Relaxed structures: P-62m TaN(10-10) on P4/nmm NaMgAs(001)

6 cells of TaN(10-10) on 5 of NaMgAs(001), with [1-213] along [110]; the film is strained by +4.4% and +0.8% in the plane and −1.8% along its normal. The learned potential PET-MAD placed the film on the substrate, for up to three pairs of terminations. DFT then relaxed up to 6 Å on each side of the interface, with the rest of the substrate held and the rest of the film rigid, and the same atoms of each slab alone.

The interface (30 As, 30 Mg, 54 N, 30 Na and 54 Ta atoms), relaxed in r2SCAN+rVV10:
198
Lattice="4.3654 4.3654 0 -13.0961 8.7307 0 0 0 46.08" pbc="T T F"
Na -0.007 2.186 6.682
Na -8.737 6.552 6.682
Na -4.372 6.552 6.682
Na -0.007 6.552 6.682
Na -8.737 10.917 6.682
As -2.193 4.369 7.603
As 2.172 4.369 7.603
As -10.924 8.734 7.603
As -6.559 8.734 7.603
As -2.193 8.734 7.603
Mg -2.192 2.184 9.162
Mg 2.173 2.184 9.162
Mg -4.378 4.365 9.16
Mg -0.012 4.365 9.16
Mg 4.353 4.365 9.16
Mg -6.558 6.549 9.162
Mg -2.192 6.549 9.162
Mg -8.743 8.73 9.16
Mg -4.378 8.73 9.16
Mg -6.558 10.915 9.162
As -0.008 2.185 10.69
As -8.738 6.55 10.69
As -4.373 6.55 10.69
As -0.008 6.55 10.69
As -8.738 10.916 10.69
Na -6.548 4.365 11.705
Na -2.183 4.365 11.705
Na 2.183 4.365 11.705
Na -10.913 8.731 11.705
Na -6.548 8.731 11.705
Na 0 2.183 13.614
Na -8.731 6.548 13.614
Na -4.365 6.548 13.614
Na 0 6.548 13.614
Na -8.731 10.913 13.614
As -6.548 4.365 14.658
As -2.183 4.365 14.658
As 2.183 4.365 14.658
As -10.913 8.731 14.658
As -6.548 8.731 14.658
Mg 0 0 16.201
Mg -2.183 2.183 16.201
Mg 2.183 2.183 16.201
Mg -4.365 4.365 16.201
Mg 0 4.365 16.201
Mg -6.548 6.548 16.201
Mg -2.183 6.548 16.201
Mg -8.731 8.731 16.201
Mg -4.365 8.731 16.201
Mg -6.548 10.913 16.201
As 0 2.183 17.744
As -8.731 6.548 17.744
As -4.365 6.548 17.744
As 0 6.548 17.744
As -8.731 10.913 17.744
Na -6.548 4.365 18.789
Na -2.183 4.365 18.789
Na 2.183 4.365 18.789
Na -10.913 8.731 18.789
Na -6.548 8.731 18.789
Na 0 2.183 20.697
Na -8.731 6.548 20.697
Na -4.365 6.548 20.697
Na 0 6.548 20.697
Na -8.731 10.913 20.697
As -6.544 4.402 21.566
As -2.147 4.172 21.651
As -6.594 8.985 21.695
As 2.22 4.213 22.005
As -10.953 8.875 22.058
Mg -2.233 6.469 23.018
Mg -6.469 6.684 23.034
Mg -4.371 4.346 23.069
Mg -4.336 8.794 23.074
Mg -2.295 2.105 23.378
Mg -0.113 4.273 23.367
Mg -8.634 8.87 23.394
Mg -6.456 11.012 23.476
Mg 4.342 4.365 23.638
Mg 2.14 2.194 23.797
As -4.341 6.57 24.476
As -0.273 6.517 24.688
As -8.42 6.624 24.709
As -0.25 2.184 25.148
Na -6.514 4.402 25.146
As -8.617 10.996 25.341
Na -3.242 4.15 26.093
Na 1.632 4.862 26.127
Na -5.211 8.945 26.132
Na -10.146 8.192 26.156
Ta -0.489 2.822 27.786
Ta -1.178 5.835 27.81
Ta -7.214 7.049 27.77
Ta -7.874 10.114 27.816
Ta -8.598 12.948 27.772
N 1.357 3.368 27.911
N -4.484 4.812 27.938
N 0.669 6.295 27.912
N -5.389 7.641 27.948
N -11.132 9.152 27.92
N -5.995 10.595 27.881
Ta -6.333 4.28 28.026
Ta -3.536 3.522 29.297
Ta 1.55 4.979 29.285
Ta -4.343 6.399 29.276
Ta -10.176 7.845 29.275
Ta -5.109 9.29 29.285
Ta -10.877 10.771 29.257
N -1.595 2.537 29.49
N 3.475 3.97 29.499
N -2.332 5.447 29.482
N -8.228 6.851 29.503
N -8.942 9.773 29.501
N -3.157 8.302 29.59
N 0.899 3.227 30.535
N -4.95 4.665 30.542
N 0.176 6.144 30.535
N -11.491 9.035 30.539
N -6.423 10.482 30.536
N -5.701 7.564 30.555
Ta -0.994 4.254 30.744
Ta -0.274 1.342 30.753
Ta -6.869 5.687 30.775
Ta -1.746 7.139 30.772
Ta -7.599 8.594 30.754
Ta -8.308 11.511 30.752
N -1.217 2.634 32.236
N 3.869 4.084 32.237
Ta -3.927 4.965 32.25
N -1.949 5.532 32.238
N -7.793 6.989 32.246
Ta -10.479 9.329 32.249
N -8.511 9.901 32.24
Ta -5.396 10.781 32.246
Ta 1.899 3.514 32.251
Ta 1.176 6.427 32.252
Ta -4.662 7.868 32.251
N -2.687 8.442 32.254
Ta -0.312 1.326 33.719
Ta -1.039 4.236 33.719
Ta -6.86 5.691 33.719
Ta -1.767 7.146 33.719
Ta -7.588 8.601 33.719
Ta -8.315 11.512 33.719
N 0.867 3.211 33.972
N -4.953 4.666 33.972
N 0.14 6.121 33.972
N -5.681 7.576 33.972
N -11.501 9.031 33.972
N -6.408 10.486 33.972
N -1.681 2.481 34.935
N 3.413 3.936 34.935
N -2.408 5.391 34.935
N -8.229 6.846 34.935
N -3.136 8.301 34.935
N -8.956 9.756 34.935
Ta -3.583 3.497 35.195
Ta 1.509 4.952 35.195
Ta -4.311 6.407 35.195
Ta -10.131 7.863 35.195
Ta -5.039 9.318 35.195
Ta -10.859 10.773 35.195
Ta -0.655 2.776 36.649
Ta -1.382 5.687 36.649
Ta -7.203 7.142 36.649
Ta -2.11 8.597 36.649
Ta -7.93 10.052 36.649
Ta -8.658 12.962 36.649
N 1.327 3.345 36.685
N -4.494 4.8 36.685
N 0.599 6.255 36.685
N -5.221 7.71 36.685
N -11.042 9.166 36.685
N -5.949 10.621 36.685
Ta -3.538 3.512 38.15
Ta 1.556 4.967 38.15
Ta -4.265 6.422 38.15
Ta -10.085 7.877 38.15
Ta -4.993 9.332 38.15
Ta -10.813 10.787 38.15
N -1.645 2.505 38.509
N 3.448 3.96 38.509
N -2.373 5.416 38.509
N -8.193 6.871 38.509
N -3.1 8.326 38.509
N -8.921 9.781 38.509
Ta -0.077 1.393 39.343
Ta -0.805 4.303 39.343
Ta -6.625 5.758 39.343
Ta -1.532 7.213 39.343
Ta -7.353 8.669 39.343
Ta -8.081 11.579 39.343
N 0.937 3.213 39.416
N -4.884 4.668 39.416
N 0.209 6.123 39.416
N -5.611 7.578 39.416
N -11.432 9.034 39.416
N -6.339 10.489 39.416

The strained slab of P-62m TaN(10-10) alone (54 N and 54 Ta atoms), relaxed in r2SCAN+rVV10:
108
Lattice="4.3654 4.3654 0 -13.0961 8.7307 0 0 0 25.6" pbc="T T F"
Ta -0.552 2.837 7.053
N 1.284 3.361 7.117
Ta -6.373 4.292 7.053
N -4.537 4.816 7.118
Ta -1.28 5.747 7.053
N 0.556 6.271 7.117
Ta -7.101 7.202 7.053
N -5.265 7.727 7.117
Ta -12.921 8.658 7.053
N -11.085 9.182 7.117
Ta -7.828 10.113 7.053
N -5.992 10.637 7.117
Ta -3.622 3.515 8.459
Ta 1.471 4.97 8.459
Ta -4.35 6.425 8.459
Ta -10.17 7.88 8.459
Ta -5.077 9.335 8.459
Ta -10.898 10.791 8.459
N -1.647 2.536 8.703
N 3.446 3.991 8.703
N -2.374 5.446 8.703
N -8.195 6.901 8.703
N -3.102 8.356 8.703
N -8.922 9.812 8.703
N 0.871 3.237 9.743
N -4.949 4.693 9.743
N 0.143 6.148 9.743
N -5.677 7.603 9.743
N -11.498 9.058 9.743
N -6.405 10.513 9.743
Ta -0.304 1.35 9.957
Ta -1.032 4.26 9.957
Ta -6.852 5.715 9.957
Ta -1.759 7.17 9.957
Ta -7.58 8.625 9.957
Ta -8.307 11.536 9.957
N -1.234 2.648 11.439
Ta 1.887 3.533 11.449
N 3.858 4.104 11.439
Ta -3.934 4.988 11.449
N -1.962 5.559 11.439
Ta 1.159 6.443 11.449
N -7.782 7.014 11.439
Ta -4.661 7.898 11.449
N -2.69 8.469 11.439
Ta -10.482 9.353 11.449
N -8.51 9.924 11.439
Ta -5.389 10.808 11.449
Ta -0.318 1.349 12.916
Ta -1.045 4.259 12.916
Ta -6.866 5.714 12.916
Ta -1.773 7.169 12.916
Ta -7.593 8.624 12.916
Ta -8.321 11.535 12.916
N 0.862 3.234 13.169
N -4.959 4.689 13.169
N 0.134 6.144 13.169
N -5.686 7.599 13.169
N -11.507 9.054 13.169
N -6.414 10.51 13.169
N -1.686 2.504 14.133
N 3.407 3.959 14.133
N -2.414 5.414 14.133
N -8.234 6.869 14.133
N -3.141 8.325 14.133
N -8.962 9.78 14.133
Ta -3.589 3.52 14.393
Ta 1.504 4.976 14.393
Ta -4.317 6.431 14.393
Ta -10.137 7.886 14.393
Ta -5.044 9.341 14.393
Ta -10.865 10.796 14.393
Ta -0.66 2.8 15.847
Ta -1.388 5.71 15.847
Ta -7.208 7.165 15.847
Ta -2.115 8.62 15.847
Ta -7.936 10.075 15.847
Ta -8.663 12.986 15.847
N 1.321 3.368 15.883
N -4.5 4.823 15.883
N 0.593 6.279 15.883
N -5.227 7.734 15.883
N -11.048 9.189 15.883
N -5.955 10.644 15.883
Ta -3.543 3.535 17.347
Ta 1.55 4.99 17.347
Ta -4.271 6.445 17.347
Ta -10.091 7.9 17.347
Ta -4.998 9.355 17.347
Ta -10.819 10.81 17.347
N -1.651 2.529 17.707
N 3.442 3.984 17.707
N -2.378 5.439 17.707
N -8.199 6.894 17.707
N -3.106 8.349 17.707
N -8.926 9.804 17.707
Ta -0.083 1.416 18.541
Ta -0.811 4.327 18.541
Ta -6.631 5.782 18.541
Ta -1.538 7.237 18.541
Ta -7.359 8.692 18.541
Ta -8.086 11.602 18.541
N 0.931 3.236 18.613
N -4.889 4.691 18.613
N 0.204 6.147 18.613
N -5.617 7.602 18.613
N -11.437 9.057 18.613
N -6.345 10.512 18.613

The interface (30 As, 30 Mg, 54 N, 30 Na and 54 Ta atoms), relaxed in r2SCAN+rVV10:
198
Lattice="4.3654 4.3654 0 -13.0961 8.7307 0 0 0 48" pbc="T T F"
Na -0.007 2.186 7.433
Na -8.737 6.552 7.433
Na -4.372 6.552 7.433
Na -0.007 6.552 7.433
Na -8.737 10.917 7.433
As -2.193 4.369 8.354
As 2.172 4.369 8.354
As -10.924 8.734 8.354
As -6.559 8.734 8.354
As -2.193 8.734 8.354
Mg -2.192 2.184 9.913
Mg 2.173 2.184 9.913
Mg -4.378 4.365 9.912
Mg -0.012 4.365 9.912
Mg 4.353 4.365 9.912
Mg -6.558 6.549 9.913
Mg -2.192 6.549 9.913
Mg -8.743 8.73 9.912
Mg -4.378 8.73 9.912
Mg -6.558 10.915 9.913
As -0.008 2.185 11.442
As -8.738 6.55 11.442
As -4.373 6.55 11.442
As -0.008 6.55 11.442
As -8.738 10.916 11.442
Na -6.548 4.365 12.456
Na -2.183 4.365 12.456
Na 2.183 4.365 12.456
Na -10.913 8.731 12.456
Na -6.548 8.731 12.456
Na 0 2.183 14.365
Na -8.731 6.548 14.365
Na -4.365 6.548 14.365
Na 0 6.548 14.365
Na -8.731 10.913 14.365
As -6.548 4.365 15.41
As -2.183 4.365 15.41
As 2.183 4.365 15.41
As -10.913 8.731 15.41
As -6.548 8.731 15.41
Mg 0 0 16.953
Mg -2.183 2.183 16.953
Mg 2.183 2.183 16.953
Mg -4.365 4.365 16.953
Mg 0 4.365 16.953
Mg -6.548 6.548 16.953
Mg -2.183 6.548 16.953
Mg -8.731 8.731 16.953
Mg -4.365 8.731 16.953
Mg -6.548 10.913 16.953
As 0 2.183 18.495
As -8.731 6.548 18.495
As -4.365 6.548 18.495
As 0 6.548 18.495
As -8.731 10.913 18.495
Na -6.548 4.365 19.54
Na -2.183 4.365 19.54
Na 2.183 4.365 19.54
Na -10.913 8.731 19.54
Na -6.548 8.731 19.54
Na 0 2.183 21.449
Na -8.731 6.548 21.449
Na -4.365 6.548 21.449
Na 0 6.548 21.449
Na -8.731 10.913 21.449
As 2.101 4.484 22.334
As -10.847 8.598 22.276
As -2.329 4.579 22.616
As -6.518 8.482 22.662
As -2.228 8.654 22.916
Mg -10.914 10.862 23.689
Mg -8.693 13.063 23.684
Mg -2.19 2.295 23.936
Mg -0.008 4.408 23.876
Mg -6.621 10.84 23.938
Mg -8.861 8.644 24.038
Mg -4.364 4.392 24.347
Mg -4.472 8.648 24.383
Mg -6.694 6.469 24.452
Mg -2.182 6.506 24.504
As 0.087 2.111 25.125
As -8.867 10.944 25.184
As -9.055 6.548 25.753
As 0.235 6.545 25.831
Na 2.359 4.411 25.993
As -4.534 6.503 26.184
Na -7.095 9.158 26.723
Na -0.568 4.056 26.877
Na -6.216 4.152 26.95
Na -12.402 8.61 27.003
N -1.247 0.938 28.395
N -2.034 3.875 28.429
N -7.703 5.244 28.392
N -8.439 8.371 28.409
N -2.58 6.835 28.453
N -9.212 11.249 28.458
Ta -9.17 6.547 28.649
Ta -2.913 2.048 28.714
Ta -3.537 5.089 28.707
Ta -4.286 7.907 28.748
Ta -9.98 9.483 28.845
Ta 2.23 3.595 28.898
Ta -0.076 1.381 30.028
Ta -0.826 4.228 30.047
N -3.926 3.361 30.115
Ta -6.618 5.72 30.057
N -4.647 6.262 30.119
Ta -1.514 7.147 30.086
N -10.403 7.712 30.102
Ta -7.274 8.6 30.07
N -5.323 9.213 30.111
Ta -8.015 11.563 30.065
N 1.9 1.906 30.194
N 1.139 4.841 30.191
Ta -3.002 2.068 31.61
Ta -3.736 4.963 31.59
Ta -9.527 6.422 31.589
Ta -4.444 7.877 31.608
Ta -10.268 9.329 31.629
Ta 2.09 3.524 31.655
N -1.057 1.061 31.811
N -1.802 3.964 31.824
N -7.601 5.423 31.825
N -2.531 6.871 31.841
N -8.32 8.344 31.821
N -9.046 11.258 31.816
N 1.457 1.773 32.826
N -4.366 3.231 32.813
N 0.722 4.692 32.831
N -5.089 6.141 32.814
N -10.9 7.588 32.804
N -5.809 9.055 32.804
Ta -0.448 2.795 33.05
Ta -6.987 7.162 33.048
Ta -12.805 8.619 33.046
Ta -7.709 10.074 33.045
Ta -6.262 4.251 33.051
Ta -1.18 5.703 33.052
N -0.635 1.193 34.537
Ta -3.328 3.52 34.534
N -1.363 4.103 34.537
Ta 1.765 4.975 34.534
N -7.183 5.558 34.537
Ta -4.055 6.43 34.534
N -2.09 7.013 34.537
Ta -9.876 7.885 34.534
N -7.911 8.468 34.537
Ta -4.783 9.34 34.534
Ta -10.603 10.795 34.534
N -8.638 11.379 34.537
Ta -0.436 2.799 36.021
Ta -6.256 4.254 36.021
Ta -1.163 5.709 36.021
Ta -6.984 7.164 36.021
Ta -12.804 8.619 36.021
Ta -7.711 10.074 36.021
N 1.469 1.779 36.249
N -4.352 3.234 36.249
N 0.741 4.689 36.249
N -5.079 6.145 36.249
N -10.9 7.6 36.249
N -5.807 9.055 36.249
N -1.063 1.053 37.26
N -1.791 3.963 37.26
N -7.611 5.419 37.26
N -2.518 6.874 37.26
N -8.339 8.329 37.26
N -9.066 11.239 37.26
Ta -2.983 2.065 37.463
Ta 2.11 3.521 37.463
Ta -3.711 4.976 37.463
Ta -9.531 6.431 37.463
Ta -4.439 7.886 37.463
Ta -10.259 9.341 37.463
Ta -0.028 1.347 39.006
N -3.894 3.377 38.97
Ta -0.755 4.258 39.006
N 1.198 4.833 38.97
Ta -6.576 5.713 39.006
N -4.622 6.288 38.97
Ta -1.483 7.168 39.006
N -10.443 7.743 38.97
Ta -7.303 8.623 39.006
N -5.35 9.198 38.97
N -11.17 10.653 38.97
Ta -8.031 11.533 39.006
Ta -2.711 2.158 40.268
Ta 2.382 3.613 40.268
Ta -3.438 5.068 40.268
Ta -9.259 6.523 40.268
Ta -4.166 7.978 40.268
Ta -9.987 9.433 40.268
N -1.099 1.014 40.649
N -1.827 3.925 40.649
N -7.647 5.38 40.649
N -2.555 6.835 40.649
N -8.375 8.29 40.649
N -9.103 11.2 40.649

The strained slab of P-62m TaN(10-10) alone (54 N and 54 Ta atoms), relaxed in r2SCAN+rVV10:
108
Lattice="4.3654 4.3654 0 -13.0961 8.7307 0 0 0 25.6" pbc="T T F"
N -1.384 0.935 6.614
N -2.111 3.848 6.613
N -7.932 5.301 6.614
N -2.838 6.757 6.617
N -8.66 8.213 6.614
N -9.387 11.123 6.617
Ta -2.862 2.118 7.085
Ta 2.226 3.572 7.087
Ta -3.592 5.027 7.087
Ta -9.411 6.483 7.085
Ta -4.321 7.937 7.087
Ta -10.14 9.393 7.087
Ta -0.164 1.318 8.271
Ta -0.892 4.226 8.271
Ta -6.712 5.683 8.271
Ta -1.619 7.139 8.271
Ta -7.44 8.592 8.271
Ta -8.167 11.504 8.271
N 1.788 1.874 8.44
N -4.032 3.329 8.439
N 1.061 4.784 8.44
N -4.759 6.239 8.44
N -10.58 7.694 8.439
N -5.487 9.149 8.44
Ta 2.001 3.484 9.895
Ta -3.819 4.939 9.894
Ta 1.273 6.394 9.894
Ta -4.547 7.849 9.895
Ta -10.367 9.304 9.894
Ta -5.274 10.759 9.894
N -1.134 1.038 10.061
N -1.861 3.948 10.061
N -7.682 5.403 10.061
N -2.589 6.858 10.062
N -8.409 8.314 10.061
N -9.137 11.224 10.062
N 1.368 1.747 11.087
N -4.453 3.202 11.087
N 0.64 4.658 11.087
N -5.18 6.113 11.087
N -11.001 7.568 11.087
N -5.908 9.023 11.087
Ta -0.532 2.769 11.307
Ta -1.259 5.68 11.307
Ta -7.08 7.135 11.307
Ta -1.987 8.59 11.307
Ta -7.807 10.045 11.307
Ta -8.535 12.955 11.307
N -0.72 1.167 12.802
Ta -3.412 3.493 12.799
N -1.447 4.077 12.802
Ta 1.681 4.949 12.799
N -7.268 5.532 12.802
Ta -4.14 6.404 12.799
N -2.175 6.987 12.802
Ta -9.96 7.859 12.799
N -7.995 8.442 12.802
Ta -4.868 9.314 12.799
Ta -10.688 10.769 12.799
N -8.723 11.352 12.802
Ta -0.521 2.773 14.286
Ta -6.341 4.228 14.286
Ta -1.248 5.683 14.286
Ta -7.069 7.138 14.286
Ta -12.889 8.593 14.286
Ta -7.796 10.048 14.286
N 1.384 1.753 14.514
N -4.436 3.208 14.514
N 0.657 4.663 14.514
N -5.164 6.119 14.514
N -10.985 7.574 14.514
N -5.892 9.029 14.514
N -1.148 1.027 15.525
N -1.875 3.937 15.525
N -7.696 5.393 15.525
N -2.603 6.848 15.525
N -8.423 8.303 15.525
N -9.151 11.213 15.525
Ta 2.025 3.494 15.728
Ta -3.796 4.95 15.728
Ta 1.297 6.405 15.728
Ta -4.523 7.86 15.728
Ta -10.344 9.315 15.728
Ta -5.251 10.77 15.728
N 1.841 1.896 17.235
N -3.979 3.351 17.235
N 1.114 4.806 17.235
N -4.707 6.262 17.235
N -10.527 7.717 17.235
N -5.434 9.172 17.235
Ta -0.112 1.321 17.27
Ta -0.84 4.232 17.27
Ta -6.66 5.687 17.27
Ta -1.567 7.142 17.27
Ta -7.388 8.597 17.27
Ta -8.116 11.507 17.27
Ta -2.796 2.132 18.533
Ta 2.297 3.587 18.533
Ta -3.523 5.042 18.533
Ta -9.344 6.497 18.533
Ta -4.251 7.952 18.533
Ta -10.071 9.407 18.533
N -1.184 0.988 18.914
N -1.912 3.899 18.914
N -7.732 5.354 18.914
N -2.639 6.809 18.914
N -8.46 8.264 18.914
N -9.187 11.174 18.914

The interface (30 As, 30 Mg, 54 N, 30 Na and 54 Ta atoms), relaxed in r2SCAN+rVV10:
198
Lattice="4.3654 4.3654 0 -13.0961 8.7307 0 0 0 46.08" pbc="T T F"
Na -0.007 2.186 6.65
Na -8.737 6.552 6.65
Na -4.372 6.552 6.65
Na -0.007 6.552 6.65
Na -8.737 10.917 6.65
As -2.193 4.369 7.571
As 2.172 4.369 7.571
As -10.924 8.734 7.571
As -6.559 8.734 7.571
As -2.193 8.734 7.571
Mg -2.192 2.184 9.13
Mg 2.173 2.184 9.13
Mg -4.378 4.365 9.129
Mg -0.012 4.365 9.129
Mg 4.353 4.365 9.129
Mg -6.558 6.549 9.13
Mg -2.192 6.549 9.13
Mg -8.743 8.73 9.129
Mg -4.378 8.73 9.129
Mg -6.558 10.915 9.13
As -0.008 2.185 10.659
As -8.738 6.55 10.659
As -4.373 6.55 10.659
As -0.008 6.55 10.659
As -8.738 10.916 10.659
Na -6.548 4.365 11.673
Na -2.183 4.365 11.673
Na 2.183 4.365 11.673
Na -10.913 8.731 11.673
Na -6.548 8.731 11.673
Na 0 2.183 13.582
Na -8.731 6.548 13.582
Na -4.365 6.548 13.582
Na 0 6.548 13.582
Na -8.731 10.913 13.582
As -6.548 4.365 14.627
As -2.183 4.365 14.627
As 2.183 4.365 14.627
As -10.913 8.731 14.627
As -6.548 8.731 14.627
Mg 0 0 16.169
Mg -2.183 2.183 16.169
Mg 2.183 2.183 16.169
Mg -4.365 4.365 16.169
Mg 0 4.365 16.169
Mg -6.548 6.548 16.169
Mg -2.183 6.548 16.169
Mg -8.731 8.731 16.169
Mg -4.365 8.731 16.169
Mg -6.548 10.913 16.169
As 0 2.183 17.712
As -8.731 6.548 17.712
As -4.365 6.548 17.712
As 0 6.548 17.712
As -8.731 10.913 17.712
Na -6.548 4.365 18.757
Na -2.183 4.365 18.757
Na 2.183 4.365 18.757
Na -10.913 8.731 18.757
Na -6.548 8.731 18.757
Na 0 2.183 20.666
Na -8.731 6.548 20.666
Na -4.365 6.548 20.666
Na 0 6.548 20.666
Na -8.731 10.913 20.666
As -10.891 8.709 21.528
As 2.077 4.557 21.603
As -6.427 8.538 21.686
As -2.29 4.529 22
As -2.177 8.646 22.064
Mg -0.024 0.042 22.97
Mg 2.197 2.263 22.982
Mg -8.709 8.687 23.03
Mg -6.542 10.837 23.035
Mg 0.055 4.421 23.283
Mg -2.156 2.24 23.392
Mg -6.634 6.529 23.477
Mg -4.457 8.698 23.484
Mg -4.39 4.418 23.64
Mg -2.203 6.563 23.724
As -8.738 10.913 24.359
As 0.17 2.157 24.562
As -8.928 6.597 24.793
Na -10.883 8.692 25.134
As 0.11 6.615 25.193
As -4.584 6.592 25.344
Na -1.154 4.138 26.097
Na 3.814 4.309 26.14
Na -6.82 4.548 26.061
Na -7.498 8.866 26.051
Ta 0.901 6.446 27.789
Ta -5.558 10.92 27.82
Ta -4.087 5.145 27.863
Ta -4.855 8.033 27.86
N -2.383 4.006 27.994
N -8.129 5.43 27.993
N -3.007 6.985 28.003
N -8.852 8.467 28.019
Ta -10.621 9.46 28.042
N -9.634 11.341 28.04
Ta 1.642 3.635 28.054
N 2.705 5.443 28.056
N 0.887 1.841 28.908
N -4.866 3.328 28.858
N 0.142 4.794 28.93
N -5.613 6.248 28.859
N -11.385 7.666 28.938
N -6.298 9.154 28.921
Ta -0.996 2.868 29.221
Ta 4.178 4.339 29.247
Ta -1.7 5.812 29.223
Ta -7.491 7.25 29.196
Ta -2.373 8.711 29.21
Ta -8.158 10.187 29.223
Ta -3.871 3.603 30.641
Ta -4.59 6.533 30.638
N -1.173 1.27 30.704
Ta 1.957 2.152 30.689
N -1.901 4.174 30.693
Ta 1.208 5.083 30.686
N -7.686 5.647 30.68
N -2.604 7.094 30.693
Ta -10.384 7.963 30.702
N -8.404 8.542 30.686
Ta -5.298 9.437 30.677
N -9.148 11.447 30.704
Ta -0.964 2.878 32.165
Ta 4.137 4.334 32.166
Ta -1.687 5.79 32.166
Ta -7.495 7.244 32.162
Ta -2.404 8.704 32.161
Ta -8.224 10.151 32.169
N 0.946 1.871 32.422
N -4.867 3.329 32.406
N 0.214 4.782 32.424
N -5.587 6.237 32.401
N -11.419 7.687 32.427
N -6.319 9.145 32.417
N -1.596 1.133 33.376
N -2.324 4.043 33.376
N -8.144 5.498 33.376
N -3.051 6.954 33.376
N -8.871 8.409 33.376
N -9.599 11.319 33.376
Ta 1.59 3.614 33.628
Ta -4.23 5.07 33.628
Ta 0.863 6.525 33.628
Ta -4.958 7.98 33.628
Ta -10.778 9.435 33.628
Ta -5.685 10.89 33.628
Ta -0.55 1.44 35.089
N 1.407 2.004 35.122
N -4.413 3.459 35.122
Ta -1.278 4.35 35.089
N 0.68 4.914 35.122
Ta -7.098 5.805 35.089
N -5.141 6.369 35.122
Ta -2.005 7.26 35.089
N -10.961 7.824 35.122
Ta -7.826 8.715 35.089
N -5.868 9.28 35.122
Ta -8.553 11.625 35.089
Ta 1.615 3.618 36.588
Ta -4.205 5.073 36.588
Ta 0.888 6.528 36.588
Ta -4.933 7.983 36.588
Ta -10.754 9.438 36.588
Ta -5.661 10.893 36.588
N -1.567 1.146 36.784
N -2.295 4.056 36.784
N -8.115 5.511 36.784
N -3.023 6.967 36.784
N -8.843 8.422 36.784
N -9.571 11.332 36.784
N 1.009 1.884 37.879
N -4.811 3.339 37.879
N 0.282 4.794 37.879
N -5.539 6.249 37.879
N -11.359 7.704 37.879
N -6.266 9.16 37.879
Ta -0.987 2.869 38.083
Ta 4.106 4.324 38.083
Ta -1.715 5.779 38.083
Ta -7.535 7.234 38.083
Ta -2.442 8.69 38.083
Ta -8.263 10.145 38.083
N -1.241 1.246 39.404
N -1.969 4.157 39.404
N -7.789 5.612 39.404
N -2.696 7.067 39.404
N -8.517 8.522 39.404
N -9.244 11.432 39.404
Ta 2.048 2.17 39.559
Ta -3.773 3.625 39.559
Ta 1.32 5.08 39.559
Ta -4.5 6.535 39.559
Ta -10.321 7.99 39.559
Ta -5.228 9.446 39.559

The strained slab of P-62m TaN(10-10) alone (54 N and 54 Ta atoms), relaxed in r2SCAN+rVV10:
108
Lattice="4.3654 4.3654 0 -13.0961 8.7307 0 0 0 25.6" pbc="T T F"
Ta -3.379 2.258 6.967
Ta 1.714 3.713 6.967
Ta -4.106 5.168 6.967
Ta -9.927 6.623 6.967
Ta -4.834 8.078 6.967
Ta -10.654 9.534 6.967
N -1.634 1.174 7.055
N -2.361 4.084 7.054
N -8.182 5.539 7.055
N -3.089 6.994 7.055
N -8.909 8.449 7.055
N -9.637 11.36 7.055
N 0.918 1.93 7.88
N -4.902 3.386 7.88
N 0.191 4.841 7.88
N -5.63 6.296 7.88
N -11.45 7.751 7.88
N -6.357 9.206 7.88
Ta -0.939 2.953 8.231
Ta 4.154 4.408 8.231
Ta -1.666 5.863 8.231
Ta -7.487 7.318 8.231
Ta -2.394 8.773 8.231
Ta -8.214 10.228 8.231
N -1.15 1.338 9.707
Ta 1.964 2.225 9.675
Ta -3.856 3.681 9.675
N -1.878 4.248 9.707
Ta 1.237 5.136 9.675
N -7.698 5.703 9.707
Ta -4.584 6.591 9.675
N -2.605 7.158 9.707
Ta -10.405 8.046 9.675
N -8.426 8.613 9.707
Ta -5.312 9.501 9.675
N -9.153 11.524 9.707
Ta -0.942 2.951 11.181
Ta 4.151 4.406 11.181
Ta -1.67 5.862 11.181
Ta -7.49 7.317 11.181
Ta -2.397 8.772 11.181
Ta -8.218 10.227 11.181
N 0.963 1.942 11.421
N -4.857 3.397 11.421
N 0.236 4.853 11.421
N -5.585 6.308 11.421
N -11.405 7.763 11.421
N -6.312 9.218 11.421
N -1.584 1.206 12.387
N -2.312 4.116 12.387
N -8.133 5.571 12.387
N -3.04 7.027 12.387
N -8.86 8.482 12.387
N -9.588 11.392 12.387
Ta 1.602 3.687 12.639
Ta -4.219 5.142 12.639
Ta 0.874 6.598 12.639
Ta -4.946 8.053 12.639
Ta -10.767 9.508 12.639
Ta -5.674 10.963 12.639
Ta -0.539 1.512 14.1
N 1.419 2.077 14.133
N -4.402 3.532 14.133
Ta -1.266 4.423 14.1
N 0.691 4.987 14.133
Ta -7.087 5.878 14.1
N -5.129 6.442 14.133
Ta -1.994 7.333 14.1
N -10.95 7.897 14.133
Ta -7.815 8.788 14.1
N -5.857 9.352 14.133
Ta -8.542 11.698 14.1
Ta 1.627 3.691 15.599
Ta -4.194 5.146 15.599
Ta 0.899 6.601 15.599
Ta -4.922 8.056 15.599
Ta -10.742 9.511 15.599
Ta -5.649 10.966 15.599
N -1.556 1.219 15.795
N -2.284 4.129 15.795
N -8.104 5.584 15.795
N -3.011 7.039 15.795
N -8.832 8.495 15.795
N -9.559 11.405 15.795
N 1.021 1.957 16.89
N -4.8 3.412 16.89
N 0.293 4.867 16.89
N -5.527 6.322 16.89
N -11.348 7.777 16.89
N -6.255 9.232 16.89
Ta -0.976 2.942 17.094
Ta 4.117 4.397 17.094
Ta -1.703 5.852 17.094
Ta -7.524 7.307 17.094
Ta -2.431 8.762 17.094
Ta -8.251 10.218 17.094
N -1.23 1.319 18.415
N -1.957 4.229 18.415
N -7.778 5.685 18.415
N -2.685 7.14 18.415
N -8.505 8.595 18.415
N -9.233 11.505 18.415
Ta 2.059 2.243 18.57
Ta -3.761 3.698 18.57
Ta 1.332 5.153 18.57
Ta -4.489 6.608 18.57
Ta -10.309 8.063 18.57
Ta -5.216 9.518 18.57
